Relaxed surfaces of LiTbP4O12 (C2/c)

Miller indices refer to the conventional cell with roughly a = 16.3 Å, b = 7.0 Å, c = 9.6 Å, beta = 126.0°. A slab's termination, or an adsorbate's site, needn't be the most stable one. Unless it was free, the lattice is the bulk crystal's, which may come from another functional.

A (110) slab (4 Li, 48 O, 16 P and 4 Tb atoms), relaxed in r2SCAN with the first 26 atoms held:
72
Lattice="8.8644 0 0 3.6666 8.0689 0 0 0 27.9469" pbc="T T F"
O 5.929 4.937 11.905
P 1.468 1.207 12.055
P 4.921 3.733 12.135
Li 2.054 4.177 12.156
O 5.626 2.469 12.465
O 8.26 4.445 12.62
Tb 4.903 0.304 12.714
O 2.64 0.912 12.922
O 8.966 1.185 12.882
O 3.817 4.221 13.01
O 10.313 4.88 13.882
P 8.846 5.133 13.947
O 3.668 6.916 13.893
P 8.357 0.238 14
O 6.89 0.491 14.065
O 8.336 6.524 14.054
O 4.521 1.151 14.937
O 5.698 4.459 15.025
O 8.236 4.186 15.065
Tb 3.435 5.067 15.233
O 8.942 0.926 15.327
O 2.712 2.903 15.482
Li 6.284 1.194 15.791
P 3.417 1.638 15.812
P 6.871 4.164 15.892
O 2.409 0.434 16.042
O 8.062 3.599 7.984
O 3.252 2.798 8.653
O 6.253 5.318 8.695
O 5.369 7.795 8.666
P 6.88 4.003 8.802
O 5.834 2.789 8.906
O 9.501 6.884 9.012
Li 7.295 7.177 9.095
Tb 9.959 3.296 9.225
O 8.814 1.392 9.418
P 0.572 0.022 9.56
P 4.39 2.493 9.589
O 12.003 6.969 9.643
P 10.441 6.657 10.144
O 4.391 1.173 10.268
O 7.644 4.004 10.347
O 10.517 5.122 10.462
O 4.303 3.672 10.672
O 1.23 0.009 11.076
O 7.666 6.5 11.198
O 1.508 2.541 11.35
O 10.251 7.451 11.429
P 7.407 5.08 11.467
P 0.932 0.291 16.48
O 10.618 5.989 16.518
O 6.83 2.83 16.597
O 4.339 6.94 16.749
O 7.109 5.363 16.87
O 4.035 1.7 17.275
O 6.685 0.249 17.485
O 0.695 1.368 17.6
O 3.947 4.199 17.679
P 10.429 6.784 17.803
O 8.866 6.471 18.304
P 3.948 2.878 18.358
P 7.766 5.349 18.386
O 8.389 3.98 18.529
Tb 7.243 2.075 18.722
Li 4.709 6.263 18.852
O 11.369 6.556 18.935
O 2.504 2.582 19.041
P 1.458 1.369 19.145
O 2.085 0.053 19.252
O 5.086 2.573 19.294
O 6.635 5.645 19.281
O 9.141 1.773 19.963

A (20-1) slab (4 Li, 48 O, 16 P and 4 Tb atoms), relaxed in r2SCAN:
72
Lattice="7.0197 0 0 3.5098 8.14 0 0 0 30.4617" pbc="T T F"
O 2.33 4.866 7.656
O 6.221 3.065 8.185
O 6.343 5.643 8.756
P 2.396 4.223 8.956
O 3.085 0.056 9.121
O 3.013 2.835 9.125
P 6.471 4.102 9.252
Li 1.667 1.454 9.42
O 4.472 7.109 9.503
Tb 4.93 1.634 9.61
O 7.987 4.04 9.698
P 6.054 6.912 9.693
O 9.105 7.505 9.91
O 3.075 5.13 10.098
O 5.585 3.818 10.417
P 3.22 6.67 10.403
O 7.162 1.45 10.769
O 6.367 6.592 11.109
O 4.178 1.771 11.658
O 3.563 6.734 11.867
P 7.457 1.578 12.241
O 7.653 3.129 12.493
O 1.565 0.796 12.81
P 4.587 1.224 12.982
O 6.176 1.251 13.12
Li 9.142 6.676 13.233
Tb 5.638 6.708 13.271
O 7.697 7.975 13.315
O 2.699 4.068 13.426
O 7.664 5.417 13.414
P 8.135 4.032 13.698
O 5.085 4.51 13.863
O 4.138 2.167 14.167
P 3.927 3.739 14.384
O 3.477 6.746 14.637
O 7.871 3.407 15.016
O 6.169 7.213 15.445
O 3.543 3.873 15.825
P 3.093 6.881 16.078
O 6.391 0.313 16.295
O 8.954 6.109 16.599
P 5.904 6.587 16.763
O 6.375 5.203 17.048
O 4.321 6.552 17.035
O 6.343 2.645 17.147
Li 4.897 3.943 17.229
Tb 8.401 3.911 17.191
O 4.354 1.229 17.341
P 5.942 1.255 17.48
O 1.945 1.684 17.652
O 6.387 7.49 17.968
P 3.072 0.902 18.221
O 3.456 3.886 18.595
O 6.352 0.708 18.804
O 7.673 4.027 19.352
O 3.367 1.029 19.693
O 8.454 6.801 20.044
P 3.8 3.949 20.058
O 3.945 5.489 20.363
O 4.935 3.115 20.552
P 7.985 3.708 20.768
O 6.053 6.58 20.764
Tb 5.599 0.845 20.851
Li 1.843 1.026 21.042
O 2.547 3.511 20.958
P 7.568 6.518 21.209
O 7.445 2.423 21.341
O 4.007 7.784 21.337
P 4.624 6.396 21.505
O 7.696 4.977 21.705
O 7.819 7.555 22.277
O 4.69 5.753 22.806

A (001) slab (4 Li, 48 O, 16 P and 4 Tb atoms), relaxed in r2SCAN:
72
Lattice="7.0197 0 0 -3.5098 8.1383 0 0 0 30.2048" pbc="T T F"
O 4.988 3.832 7.692
O 2.464 3.409 8.007
O 0.526 5.02 8.034
Li -1.295 5.588 8.478
P 3.827 4.012 8.572
O 0.359 2.469 8.728
P 1.125 3.856 8.795
O 3.583 5.461 8.95
O 6.904 0.065 9.343
O 4.224 0.65 9.507
Tb 1.666 6.632 9.616
P 0.252 1.386 9.932
O 3.996 3.184 9.939
O 1.426 4.296 10.187
O -0.615 6.32 10.382
P 4.444 1.77 10.468
O 6.019 1.986 10.718
O 1.415 1.472 10.85
O 4.325 6.14 11.757
P -1.094 6.294 11.805
O 1.949 6.722 11.781
O 3.965 1.645 11.871
O -0.664 4.887 12.406
P 3.194 6.875 12.595
O -0.776 7.397 12.744
O 0.041 0.139 12.958
Tb 2.056 1.429 13.146
Li 5.555 1.502 13.074
O 2.724 3.614 13.366
O -0.023 2.797 13.524
P -0.382 4.221 13.829
O 3.085 6.069 13.946
O 4.171 1.2 14.411
P 2.452 4.666 14.374
O 0.889 5.027 14.364
O -1.5 4.477 14.778
O 1.5 1.181 15.427
O 6.131 0.631 15.841
P 4.567 0.992 15.831
O 2.848 4.459 15.794
O 0.424 7.728 16.258
P 0.382 1.438 16.375
O 0.023 2.862 16.68
O 4.296 2.045 16.839
Li 1.465 4.157 17.131
Tb 4.964 4.229 17.059
O -0.041 5.52 17.247
O -2.734 6.399 17.46
P 0.315 6.921 17.609
O 0.664 0.771 17.799
O 3.055 4.013 18.334
O 1.561 7.074 18.423
P -2.416 7.502 18.4
O -0.815 7.656 18.447
O -1.415 4.186 19.355
O 1 3.672 19.487
P 2.576 3.889 19.737
O -2.895 7.477 19.823
O 5.593 1.362 20.017
O 3.023 2.474 20.266
P -0.252 4.272 20.273
Tb 1.843 7.165 20.589
O 2.796 5.009 20.698
O 0.116 5.593 20.862
O 3.437 0.197 21.255
P 5.895 1.802 21.409
O -0.359 3.189 21.477
P 3.193 1.647 21.633
Li 1.295 0.07 21.727
O 6.494 0.638 22.171
O 4.556 2.249 22.198
O 2.032 1.826 22.513

A (10-1) slab (6 Li, 72 O, 24 P and 6 Tb atoms), relaxed in r2SCAN:
108
Lattice="7.0197 0 0 0 13.1475 0 0 0 29.7773" pbc="T T F"
Li 0.989 7.26 8.224
Tb 4.883 0.083 8.3
O 0.723 5.471 8.265
O 2.918 12.242 8.416
O 2.838 7.493 8.732
O 6.83 0.902 8.91
O 6.672 8.369 8.973
O 0.696 3.161 9.116
O 2.946 9.909 9.142
O 4.204 1.793 9.318
O 2.769 4.484 9.298
O 0.839 11.197 9.328
P 1.176 4.683 9.417
P 2.424 11.327 9.518
O 5.467 11.614 9.544
O 5.2 4.951 9.652
P 3.044 8.438 9.845
P 0.333 1.89 9.941
P 3.923 4.819 10.339
P 6.118 8.422 10.338
O 4.535 8.508 10.383
P 6.678 11.288 10.396
O 1.439 1.439 10.823
P 4.547 2.088 10.774
O 0.884 5.03 10.838
O 6.124 2.317 10.874
O 2.724 11.717 10.915
O 2.151 8.379 11.039
O 6.491 9.868 11.006
O 3.911 3.417 11.237
O 3.481 5.834 11.363
O 6.483 7.444 11.401
O 6.989 12.243 11.496
O 4.201 0.975 11.701
Tb 1.455 6.578 12.416
Li 4.993 6.612 12.376
Tb 2.079 0.017 12.551
Li 5.588 13.111 12.59
O 6.418 5.642 13.333
O 4.091 12.171 13.395
O 7.011 0.873 13.581
O 3.582 7.38 13.59
O 2.705 1.713 13.933
O 4.068 9.75 13.948
O 6.467 3.241 13.958
O 0.785 8.185 13.95
O 6.141 11.066 14.139
O 4.388 4.532 14.156
O 1.982 5.077 14.172
O 1.518 11.647 14.225
P 5.966 4.697 14.391
P 4.56 11.174 14.402
P 6.655 1.841 14.675
P 3.892 8.337 14.696
P 3.127 4.808 15.082
P 0.364 11.305 15.103
P 2.46 1.972 15.375
P 1.054 8.448 15.386
O 5.502 1.498 15.553
O 0.878 2.08 15.638
O 5.038 8.068 15.605
O 2.631 8.613 15.621
O 2.952 3.396 15.829
O 6.234 4.961 15.827
O 0.553 9.904 15.819
O 4.314 11.433 15.845
O 3.438 5.765 16.187
O 0.009 12.272 16.196
O 2.928 0.975 16.383
O 0.601 7.503 16.444
Li 1.431 0.034 17.187
Tb 4.94 13.128 17.226
Li 2.026 6.534 17.401
Tb 5.565 6.567 17.362
O 2.818 12.17 18.076
O 0.03 0.902 18.282
O 0.537 5.702 18.376
O 3.538 7.312 18.414
O 3.108 9.728 18.54
O 4.869 4.767 18.738
O 0.529 3.277 18.772
O 4.296 1.428 18.862
O 6.136 8.115 18.939
O 0.895 10.829 18.904
P 2.473 11.057 19.003
O 5.581 11.707 18.954
P 0.342 1.858 19.381
O 2.485 4.637 19.394
P 0.902 4.723 19.439
P 3.097 8.326 19.438
P 6.687 11.256 19.836
P 3.976 4.707 19.933
O 1.819 8.194 20.126
O 1.553 1.531 20.233
P 4.596 1.818 20.259
O 6.18 1.948 20.45
P 5.843 8.463 20.36
O 4.25 8.662 20.479
O 2.816 11.353 20.459
O 4.073 3.237 20.635
O 6.324 9.985 20.661
O 0.348 4.777 20.805
O 0.19 12.244 20.868
O 4.181 5.652 21.045
O 4.102 0.904 21.362
O 6.297 7.675 21.513
Tb 2.136 13.063 21.478
Li 6.03 5.885 21.553

A (111) slab (6 Li, 72 O, 24 P and 6 Tb atoms), relaxed in r2SCAN with the first 42 atoms held:
108
Lattice="8.8629 0 0 2.4158 11.6432 0 0 0 28.7733" pbc="T T F"
O 9.524 10.701 11.933
O 2.77 5.4 11.982
Li 10.293 8.902 12.054
Li 8.843 3.499 12.427
O 0.749 1.701 12.549
O 7.504 7.002 12.499
O 6.113 1.496 12.781
P 5.897 2.964 12.883
O 4.962 8.832 12.955
O 7.064 3.841 13.226
P 2.072 5.512 13.291
O 7.132 10.111 13.345
O 9.492 5.113 13.374
O 2.286 7.006 13.793
P 0.762 1.144 13.931
O 4.697 3.177 13.904
O 9.904 9.108 13.964
P 6.076 9.288 13.989
Tb 8.912 11.292 14.187
O 2.275 0.911 14.349
O 11.181 11.625 14.272
O 2.803 4.656 14.424
O 5.175 5.585 14.502
Tb 7.445 5.918 14.587
P 4.316 4.423 14.842
P 10.28 7.922 14.785
O 6.453 8.103 14.81
O 9.244 2.39 14.869
O 5.208 10.204 14.981
O 4.448 0.455 15.399
O 9.225 7.099 15.428
P 3.005 0.055 15.482
O 6.877 1.726 15.548
O 2.531 8.379 15.818
P 8.044 2.603 15.891
O 7.827 4.071 15.992
O 4.328 3.866 16.225
Li 5.097 2.068 16.346
O 8.853 10.209 16.274
Li 6.063 8.308 16.719
O 2.308 0.168 16.791
O 6.832 6.51 16.841
O 5.455 0.42 7.594
Li 5.397 10.406 8.113
O 6.009 8.624 8.29
O 7.724 4.041 8.602
O 2.715 8.183 8.747
P 4.895 0.679 8.91
O 9.941 5.293 8.992
O 3.416 0.392 9.14
O 3.598 10.609 9.066
O 5.196 2.146 9.475
P 8.82 4.379 9.5
P 2.714 9.476 9.455
O 3.91 4.27 9.607
P 6.027 7.966 9.606
O 10.096 9.92 9.702
Tb 2.805 6.175 9.896
O 5.033 6.931 10.002
O 7.502 7.583 10.017
O 8.092 11.417 10.05
O 8.072 0.712 10.224
O 9.457 3.238 10.329
Tb 1.474 1.191 10.39
P 4.329 3.089 10.409
P 9.561 11.242 10.541
O 5.785 9.25 10.661
O 8.167 5.283 10.798
O 3.265 2.309 11.113
O 3.263 9.036 11.064
P 8.25 6.781 11.206
O 9.682 7.289 11.155
O 5.378 3.573 11.505
P 4.646 9.633 11.611
O 4.515 11.083 11.829
O 2.978 6.127 16.945
P 2.847 7.578 17.163
O 8.563 1.994 17.268
O 6.675 9.922 17.618
P 8.107 10.43 17.567
O 1.813 3.259 17.661
O 4.231 8.175 17.71
O 5.774 0.284 17.975
O 1.709 7.961 18.112
P 6.795 5.968 18.232
O 4.483 2.329 18.444
P 0.749 2.478 18.364
Tb 3.604 4.376 18.383
O 5.868 4.855 18.55
O 8.265 5.794 18.724
O 8.854 9.628 18.756
O 2.461 10.279 18.772
Tb 4.689 11.036 18.877
O 6.26 7.29 19.071
O 1.168 1.297 19.167
P 10.33 9.244 19.167
P 5.121 1.188 19.274
O 8.744 3.421 19.298
P 4.78 7.734 19.319
O 1.662 5.175 19.634
O 3.896 6.601 19.707
O 3.999 0.274 19.781
P 9.046 4.888 19.863
O 4.779 9.027 20.027
O 6.217 1.526 20.172
O 10.347 8.586 20.483
Li 2.097 6.804 20.661
O 8.486 5.147 21.179

A (100) slab (4 Li, 48 O, 16 P and 4 Tb atoms), relaxed in r2SCAN:
72
Lattice="7.0197 0 0 0 9.5982 0 0 0 28.5275" pbc="T T F"
Li 4.438 7.08 8.376
Tb 4.899 2.185 8.476
O 3.039 3.389 8.506
O 6.172 6.311 8.504
O 6.916 1.233 8.592
O 4.432 9.024 8.602
O 1.029 4.692 8.989
O 3.246 5.878 9.082
O 1.723 9.089 9.145
O 5.744 3.943 9.305
P 2.579 4.588 9.308
P 6.595 5.191 9.36
P 0.555 0.256 9.552
P 4.878 9.332 9.992
O 6.388 8.892 10.118
O 4.696 1.21 10.326
O 2.622 4.129 10.842
O 0.794 1.089 10.921
O 6.729 5.638 10.884
O 4.192 8.53 11.161
O 4.463 5.462 11.879
P 6.012 5.234 12.25
O 2.766 0.651 12.323
P 3.127 4.667 12.267
P 1.165 0.523 12.359
O 6.25 3.807 12.583
O 0.824 8.69 12.57
P 3.943 9.23 12.608
O 2.126 5.632 12.797
O 5.123 0.441 13.013
O 3.461 3.487 13.121
O 0.695 1.541 13.344
O 6.372 6.269 13.263
O 3.512 8.102 13.486
Li 2.096 2.563 14.167
Tb 5.655 2.36 14.261
Tb 1.365 7.241 14.267
Li 4.923 7.038 14.36
O 3.507 1.499 15.041
O 6.324 8.06 15.183
O 0.648 3.332 15.264
O 3.559 6.114 15.407
O 1.897 9.16 15.515
O 4.894 3.969 15.73
P 3.076 0.371 15.92
O 0.77 5.794 15.945
O 6.196 0.911 15.957
O 4.254 8.95 16.204
P 5.855 9.078 16.169
P 1.008 4.367 16.278
P 3.893 4.934 16.261
O 2.557 4.139 16.648
O 2.828 1.071 17.367
O 0.291 3.963 17.644
O 6.225 8.512 17.606
O 4.398 5.472 17.686
O 2.323 8.391 18.202
O 0.632 0.709 18.409
P 2.142 0.268 18.535
P 6.465 9.345 18.975
P 0.424 4.41 19.168
P 4.441 5.013 19.219
O 1.275 5.658 19.223
O 5.297 0.512 19.383
O 3.774 3.723 19.445
O 5.991 4.909 19.539
O 2.587 0.577 19.926
O 0.103 8.368 19.935
O 0.847 3.29 20.023
O 3.98 6.212 20.021
Tb 2.121 7.416 20.052
Li 2.582 2.52 20.152

A (31-1) slab (6 Li, 72 O, 24 P and 6 Tb atoms), relaxed in r2SCAN with the first 44 atoms held:
108
Lattice="8.8644 0 0 -2.4184 11.6427 0 0 0 28.507" pbc="T T F"
Tb 3.435 9.901 11.908
O 0.102 5.363 11.982
O 4.022 2.189 12.059
O 5.698 9.276 12.055
O 6.735 0.598 12.157
O 2.64 5.153 12.16
O -0.628 9.066 12.234
Tb 4.903 4.528 12.308
O 1.613 11.291 12.442
P 6.871 9.487 12.946
P 3.773 1.018 12.962
O -1.828 11.059 13.113
O 2.712 8.201 13.27
P -0.507 5.156 13.432
O 6.89 5.405 13.352
O 2.262 1.188 13.45
O 4.521 6.427 13.74
Li 7.252 0.678 14.067
O 0.002 3.921 14.081
O 0.078 6.444 14.19
P 3.417 7.305 14.222
O 4.22 10.445 14.232
P 1.254 0.291 14.285
O 4.594 1.152 14.317
O 6.898 8.794 14.275
O 4.67 3.675 14.426
Li 6.284 6.918 14.44
O 0.151 1.169 14.767
P 5.179 2.44 15.075
O 2.409 6.408 15.057
O 6.646 2.191 15.155
O -0.459 11.038 15.237
O 4.082 8.179 15.394
P 0.899 6.578 15.545
P 4.247 9.752 15.561
O 0.64 7.948 16.065
Tb -0.231 3.068 16.199
O 2.032 2.443 16.347
O 2.881 10.173 16.273
O 0.65 5.407 16.448
O 6.801 6.998 16.35
O 4.57 2.233 16.525
O 5.419 9.963 16.452
Tb -1.182 9.337 16.599
O 6.448 0.383 7.737
O -1.171 7.119 7.667
O 2.655 4.417 7.771
O -1.474 9.663 8
Tb -0.411 11.568 8.389
P -1.608 8.228 8.489
O 4.071 0.49 8.727
O 3.946 6.322 8.844
P 5.616 0.242 8.928
P 3.163 4.936 9.021
O 5.729 8.069 9.026
O 1.317 1.825 9.07
O -0.484 3.72 9.111
P 0.297 2.7 9.778
Li 2.119 7.595 9.822
O 3.411 10.708 9.848
O 1.745 5.574 9.929
P 4.841 7.147 9.942
O -0.823 8.208 9.929
O 5.884 1.578 9.95
Li 3.973 2.181 10.044
O 3.893 4.089 10.03
O -0.454 10.694 10.341
O 8.326 1.629 10.622
O 3.793 8.006 10.58
O 5.588 6.205 10.814
O 1.369 8.962 10.795
P -0.078 9.304 10.783
O 1.214 3.352 11.012
P 6.838 1.749 11.198
P 1.47 4.862 11.31
O 6.617 3.122 11.751
O 6.919 4.475 16.756
P 3.201 2.734 17.197
P 6.699 5.847 17.309
O 3.457 4.244 17.495
O 7.948 1.391 17.693
P 2.332 9.934 17.724
O 0.884 10.276 17.712
O 5.21 5.967 17.885
O -1.539 11.233 17.927
O 2.707 8.545 18.166
O 0.779 3.507 18.477
Li 0.698 5.415 18.463
P 8.695 0.449 18.565
O 2.927 2.022 18.578
O -1.213 6.018 18.557
O 3.076 11.03 18.578
Li 2.553 0.001 18.685
P 4.375 4.896 18.729
O -1.158 8.531 18.659
O 5.156 3.876 19.396
O 3.355 5.771 19.437
P 1.508 2.66 19.486
O 5.388 11.17 19.481
P -0.945 7.354 19.579
O 0.726 1.274 19.663
O 0.601 7.106 19.78
P 3.861 11.01 20.018
Tb 2.664 7.671 20.118
O 3.727 9.575 20.507
O 2.017 3.179 20.736
O 5.842 0.477 20.84
O 7.088 7.213 20.77
